Relaxed structures from a DFT study of a free-standing (110) film of 8 cation layers cut from monoclinic (P21/c) ZrO2; at +3% biaxial strain, bare

They can include metastable forms, forms that only their symmetry keeps from distorting, and reference structures, such as a clean host or a free molecule. Many lattices were held, and may come from another functional. Learned potentials proposed many of the starting structures, and made any amorphous part.

A bulk crystal (ZrO2), relaxed in r2SCAN+rVV10 with the lattice of the film's plane held:
{"group": "P-1", "cell": {"a": 5.201, "b": 5.226, "c": 5.45, "alpha": 90.42, "beta": 99.7, "gamma": 92.75}, "sites": [["O", "2i", 0.0602, 0.3172, 0.357], ["O", "2i", 0.0617, 0.1838, 0.8623], ["O", "2i", 0.4488, 0.7448, 0.972], ["O", "2i", 0.4573, 0.7556, 0.47], ["Zr", "2i", 0.2706, 0.457, 0.7078], ["Zr", "2i", 0.2782, 0.0434, 0.2124]]}

A film (32 O and 16 Zr atoms), relaxed in r2SCAN+rVV10:
48
Lattice="5.45 0 0 -0.8388 7.5014 0 0 0 26.7" pbc="T T F"
O 3.307 2.41 6.995
O 0.382 2.35 7.063
O 2.167 6.868 7.108
O -0.654 6.197 7.305
Zr 4.662 4.081 7.374
Zr 4.543 0.645 7.485
Zr 1.912 2.517 8.537
O 0.881 4.39 8.465
Zr 1.041 6.494 8.661
O 3.536 4.006 8.939
O 0.623 0.708 8.999
O 3.349 0.85 9.148
O 2.207 6.067 10.448
O 1.951 2.923 10.622
O -0.555 6.014 10.575
Zr 4.578 0.315 10.812
Zr 3.658 4.275 10.987
O 4.652 2.43 11.111
O 0.84 0.583 12.012
Zr 0.955 6.228 12.167
Zr 0.914 2.672 12.334
O 3.527 0.051 12.493
O -0.296 4.467 12.607
O 2.396 4.453 12.663
O 2.18 2.206 14.037
O 4.872 2.193 14.093
O 1.049 6.608 14.207
Zr 3.663 3.988 14.366
Zr 3.621 0.432 14.533
O 3.736 6.077 14.689
O -0.075 4.23 15.589
Zr 0.918 2.384 15.713
Zr -0.001 6.345 15.888
O 5.13 0.646 16.126
O 2.625 3.736 16.078
O 2.37 0.593 16.252
O 1.229 5.809 17.552
O 3.955 5.951 17.701
O 1.04 2.655 17.761
Zr 3.538 0.166 18.038
O 3.695 2.27 18.235
Zr 2.665 4.143 18.162
Zr 0.035 6.014 19.216
Zr -0.086 2.581 19.326
O 5.231 0.464 19.395
O 4.194 4.311 19.637
O 1.572 7.294 19.592
O 1.27 4.251 19.705
